Relaxed surfaces of VGaAl2 (I4/mmm)

Miller indices refer to the conventional cell with roughly a = 3.8 Å, c = 16.0 Å. A slab's termination, or an adsorbate's site, needn't be the most stable one. Unless it was free, the lattice is the bulk crystal's, which may come from another functional.

A (114) slab (20 Al, 10 Ga and 10 V atoms), relaxed in r2SCAN+rVV10:
40
Lattice="5.3297 0 0 2.6648 9.687 0 0 0 23.5221" pbc="T T F"
Al 4.008 6.073 7.038
Al 6.652 6.073 7.038
Ga 2.665 3.614 7.077
Ga 5.33 8.494 7.1
Al 1.293 1.236 7.304
Al 4.037 1.236 7.304
V 5.33 3.716 7.522
V 2.665 8.364 7.462
Al 1.339 4.584 9.472
Al 3.99 4.584 9.472
Ga 2.665 6.929 9.484
V 5.33 6.933 9.528
Al 4.001 9.395 9.528
Al 6.659 9.395 9.528
V 2.665 2.201 9.63
Ga 5.33 2.153 9.576
V 2.665 5.44 11.656
Ga 5.33 5.486 11.727
Ga 2.665 0.692 11.795
Al 1.332 3.089 11.761
Al 3.997 3.089 11.761
Al 3.998 7.933 11.761
Al 6.662 7.933 11.761
V 5.33 0.739 11.866
Ga 2.665 4.026 13.946
V 5.33 3.978 13.892
Al 4.001 6.47 13.994
Al 6.659 6.47 13.994
Ga 2.665 8.936 14.038
V 5.33 8.933 13.994
Al 1.325 1.595 14.05
Al 4.004 1.595 14.05
V 2.665 2.463 16
V 2.665 7.502 16.06
Al 1.372 4.942 16.219
Al 3.958 4.942 16.219
Ga 5.33 2.564 16.445
Ga 5.33 7.372 16.422
Al 1.343 0.106 16.484
Al 3.987 0.106 16.484

A (112) slab (40 Al, 20 Ga and 20 V atoms), relaxed in r2SCAN+rVV10:
80
Lattice="5.3297 0 0 0 17.0334 0 0 0 27.2152" pbc="T T F"
Al 1.336 4.105 7.449
Al 3.994 4.105 7.449
Ga 2.665 10.38 7.735
Ga 2.665 1.779 7.777
V 0 10.247 8.085
V 0 1.837 8.168
Al 1.354 8.059 8.308
Al 3.976 8.059 8.308
Al 1.339 16.581 8.301
Al 3.99 16.581 8.301
Ga 0 14.301 8.991
Ga 0 5.806 9.071
V 2.665 5.793 9.244
V 2.665 14.465 9.356
Al 1.341 12.003 9.566
Al 3.989 12.003 9.566
Al 1.332 3.362 9.925
Al 3.998 3.362 9.925
Ga 0 9.526 10.42
Ga 0 1.003 10.49
V 2.665 1.021 10.544
V 2.665 9.499 10.462
Al 1.333 7.253 11.004
Al 3.997 7.253 11.004
Al 1.328 15.8 11.044
Al 4.002 15.8 11.044
Ga 2.665 4.953 11.743
Ga 2.665 13.478 11.683
V 0 5.003 11.791
V 0 13.558 11.752
Al 1.334 11.143 12.217
Al 3.996 11.143 12.217
Al 1.335 2.565 12.442
Al 3.994 2.565 12.442
V 0 8.69 12.911
Ga 2.665 8.73 12.918
V 0 0.176 12.983
Ga 2.665 0.207 13.013
Al 1.332 6.432 13.608
Al 3.997 6.432 13.608
Al 1.332 14.949 13.608
Al 3.997 14.949 13.608
Ga 0 12.658 14.202
V 2.665 12.688 14.232
Ga 0 4.134 14.297
V 2.665 4.174 14.304
Al 1.33 10.299 14.774
Al 4 10.299 14.774
Al 1.331 1.721 14.999
Al 3.999 1.721 14.999
V 2.665 7.861 15.424
Ga 0 7.912 15.472
V 2.665 16.34 15.464
Ga 0 16.42 15.532
Al 1.332 5.611 16.212
Al 3.998 5.611 16.212
Al 1.337 14.098 16.172
Al 3.993 14.098 16.172
V 0 11.844 16.671
Ga 2.665 11.861 16.725
Ga 2.665 3.338 16.795
V 0 3.365 16.753
Al 1.333 9.502 17.29
Al 3.997 9.502 17.29
Al 1.324 0.861 17.649
Al 4.006 0.861 17.649
V 0 15.432 17.859
V 0 7.072 17.971
Ga 2.665 7.058 18.144
Ga 2.665 15.597 18.225
Al 1.311 4.805 18.907
Al 4.019 4.805 18.907
Al 1.325 13.316 18.914
Al 4.004 13.316 18.914
V 2.665 11.027 19.047
V 2.665 2.618 19.13
Ga 0 11.085 19.438
Ga 0 2.484 19.481
Al 1.329 8.759 19.766
Al 4.001 8.759 19.766

A (116) slab (48 Al, 24 Ga and 24 V atoms), relaxed in r2SCAN+rVV10:
96
Lattice="5.3297 0 0 0 22.746 0 0 0 25.9322" pbc="T T F"
Al 1.351 4.129 7.215
Al 3.979 4.129 7.215
Ga 2.665 6.412 7.621
Ga 2.665 17.654 7.657
Al 1.321 8.732 8.027
Al 4.009 8.732 8.027
V 0 17.766 8.011
Al 1.327 20.058 7.992
Al 4.003 20.058 7.992
V 0 6.369 8.05
Ga 0 11.037 8.549
Ga 0 22.349 8.478
V 2.665 22.225 8.815
V 2.665 10.857 8.89
Al 1.359 1.948 9.043
Al 3.971 1.948 9.043
Al 1.379 13.316 9.191
Al 3.95 13.316 9.191
Ga 0 15.613 9.417
Ga 0 4.313 9.627
V 2.665 4.404 9.77
V 2.665 15.751 9.754
Al 1.338 6.772 10.122
Al 3.991 6.772 10.122
Al 1.339 18.099 10.059
Al 3.991 18.099 10.059
Ga 2.665 20.403 10.515
Ga 2.665 9.046 10.585
V 0 9.05 10.636
V 0 20.409 10.569
Al 1.326 0.074 11.025
Al 4.003 0.074 11.025
Al 1.33 11.44 11.11
Al 4 11.44 11.11
Ga 2.665 2.447 11.526
V 0 2.509 11.597
Ga 2.665 13.825 11.594
V 0 13.874 11.659
Al 1.344 4.82 12.024
Al 3.986 4.82 12.024
Al 1.329 16.175 11.972
Al 4.001 16.175 11.972
V 2.665 7.135 12.425
V 2.665 18.502 12.354
Ga 0 18.551 12.441
Ga 0 7.179 12.507
Al 1.331 20.94 12.924
Al 3.999 20.94 12.924
Al 1.331 9.567 13.008
Al 3.999 9.567 13.008
Ga 0 0.581 13.425
V 2.665 0.625 13.507
Ga 0 11.956 13.491
V 2.665 12.005 13.578
Al 1.344 2.94 13.908
Al 3.986 2.94 13.908
Al 1.329 14.332 13.96
Al 4.001 14.332 13.96
V 0 5.251 14.335
V 0 16.632 14.274
Ga 2.665 16.681 14.338
Ga 2.665 5.314 14.407
Al 1.33 19.066 14.822
Al 4 19.066 14.822
Al 1.326 7.686 14.908
Al 4.003 7.686 14.908
V 0 21.456 15.296
Ga 2.665 21.46 15.348
V 0 10.098 15.363
Ga 2.665 10.103 15.418
Al 1.338 0.988 15.81
Al 3.991 0.988 15.81
Al 1.339 12.408 15.873
Al 3.991 12.408 15.873
V 2.665 3.357 16.163
V 2.665 14.756 16.179
Ga 0 3.447 16.305
Ga 0 14.893 16.515
Al 1.379 17.191 16.742
Al 3.95 17.191 16.742
Al 1.359 5.812 16.889
Al 3.971 5.812 16.889
V 2.665 19.649 17.042
V 2.665 8.282 17.118
Ga 0 19.469 17.383
Ga 0 8.158 17.455
V 0 1.392 17.882
Al 1.327 10.449 17.94
Al 4.003 10.449 17.94
V 0 12.74 17.921
Al 1.321 21.774 17.905
Al 4.009 21.774 17.905
Ga 2.665 1.348 18.311
Ga 2.665 12.852 18.276
Al 1.351 3.631 18.717
Al 3.979 3.631 18.717

A (114) slab (16 Al, 8 Ga and 8 V atoms), relaxed in RPBE:
32
Lattice="5.4172 0 0 2.7086 9.8955 0 0 0 21.4181" pbc="T T F"
Ga 2.709 3.743 7.033
Al 4.075 6.251 7.054
Al 6.759 6.251 7.054
Ga 5.417 8.723 7.053
Al 1.318 1.315 7.326
Al 4.099 1.315 7.326
V 5.417 3.845 7.546
V 2.709 8.586 7.463
Al 1.372 4.735 9.513
Al 4.046 4.735 9.513
Ga 2.709 7.133 9.525
V 5.417 7.127 9.533
Ga 5.417 2.247 9.634
Al 4.064 9.642 9.572
Al 6.77 9.642 9.572
V 2.709 2.313 9.72
V 2.709 5.616 11.699
Ga 5.417 5.682 11.784
Al 4.062 8.182 11.846
Al 6.773 8.182 11.846
Ga 2.709 0.795 11.893
V 5.417 0.802 11.885
Al 1.372 3.194 11.906
Al 4.046 3.194 11.906
V 5.417 4.084 13.872
V 5.417 9.238 13.956
Al 4.099 6.614 14.092
Al 6.735 6.614 14.092
Al 1.342 1.677 14.364
Al 4.075 1.677 14.364
Ga 2.709 4.186 14.385
Ga 2.709 9.101 14.365

A (114) slab with H added as an adsorbate (16 Al, 8 Ga, 1 H and 8 V atoms), relaxed in RPBE with the first 16 atoms held:
33
Lattice="5.4172 0 0 2.7086 9.8955 0 0 0 21.4181" pbc="T T F"
Ga 2.709 3.743 5.783
Al 4.075 6.251 5.804
Al 6.759 6.251 5.804
Ga 5.417 8.723 5.803
Al 1.318 1.315 6.076
Al 4.099 1.315 6.076
V 2.709 8.586 6.213
V 5.417 3.845 6.296
Al 1.372 4.735 8.263
Al 4.046 4.735 8.263
Ga 2.709 7.133 8.275
V 5.417 7.127 8.283
Al 4.064 9.642 8.322
Al 6.77 9.642 8.322
Ga 5.417 2.247 8.384
V 2.709 2.313 8.47
V 2.711 5.616 10.451
Ga 5.425 5.668 10.53
Ga 2.699 0.78 10.627
Al 1.37 3.188 10.65
Al 4.047 3.204 10.626
Al 4.077 8.148 10.576
Al 6.788 8.174 10.598
V 5.404 0.788 10.671
V 5.408 4.068 12.62
V 5.486 9.289 12.731
Al 6.762 6.583 12.841
Al 4.122 6.567 12.861
Al 4.057 1.72 13.04
Al 1.309 1.677 13.086
Ga 2.694 4.166 13.145
Ga 2.804 9.002 13.051
H 3.773 0.139 14.042

A (114) slab with H added as an adsorbate (16 Al, 8 Ga, 1 H and 8 V atoms), relaxed in RPBE with the first 16 atoms held:
33
Lattice="5.4172 0 0 2.7086 9.8955 0 0 0 21.4181" pbc="T T F"
Ga 2.709 3.743 5.783
Al 4.075 6.251 5.804
Al 6.759 6.251 5.804
Ga 5.417 8.723 5.803
Al 1.318 1.315 6.076
Al 4.099 1.315 6.076
V 2.709 8.586 6.213
V 5.417 3.845 6.296
Al 1.372 4.735 8.263
Al 4.046 4.735 8.263
Ga 2.709 7.133 8.275
V 5.417 7.127 8.283
Al 4.064 9.642 8.322
Al 6.77 9.642 8.322
Ga 5.417 2.247 8.384
V 2.709 2.313 8.47
V 2.709 5.617 10.434
Ga 5.417 5.679 10.536
V 5.417 0.8 10.637
Al 4.056 8.178 10.604
Al 6.778 8.178 10.604
Ga 2.709 0.796 10.651
Al 1.372 3.194 10.662
Al 4.045 3.194 10.662
V 5.417 4.082 12.633
V 5.417 9.237 12.756
Al 4.1 6.625 12.855
Al 6.735 6.625 12.855
Al 1.346 1.672 13.134
Al 4.072 1.672 13.134
Ga 2.709 4.19 13.139
Ga 2.709 9.09 13.177
H 5.417 8.837 14.397

A (114) slab with H added as an adsorbate (16 Al, 8 Ga, 1 H and 8 V atoms), relaxed in RPBE with the first 16 atoms held:
33
Lattice="5.4172 0 0 2.7086 9.8955 0 0 0 21.4181" pbc="T T F"
Ga 2.709 3.743 5.783
Al 4.075 6.251 5.804
Al 6.759 6.251 5.804
Ga 5.417 8.723 5.803
Al 1.318 1.315 6.076
Al 4.099 1.315 6.076
V 2.709 8.586 6.213
V 5.417 3.845 6.296
Al 1.372 4.735 8.263
Al 4.046 4.735 8.263
Ga 2.709 7.133 8.275
V 5.417 7.127 8.283
Al 4.064 9.642 8.322
Al 6.77 9.642 8.322
Ga 5.417 2.247 8.384
V 2.709 2.313 8.47
V 2.709 5.625 10.491
Ga 5.417 5.691 10.527
Ga 2.709 0.809 10.632
V 5.417 0.819 10.609
Al 1.37 3.203 10.639
Al 4.048 3.203 10.639
Al 4.053 8.185 10.641
Al 6.782 8.185 10.641
V 5.417 4.124 12.602
V 5.417 9.274 12.713
Al 4.093 6.626 12.939
Al 6.742 6.626 12.939
Ga 2.709 4.145 13.022
Al 1.345 1.716 13.087
Al 4.072 1.716 13.087
Ga 2.709 9.238 13.088
H 2.709 6.625 14.074
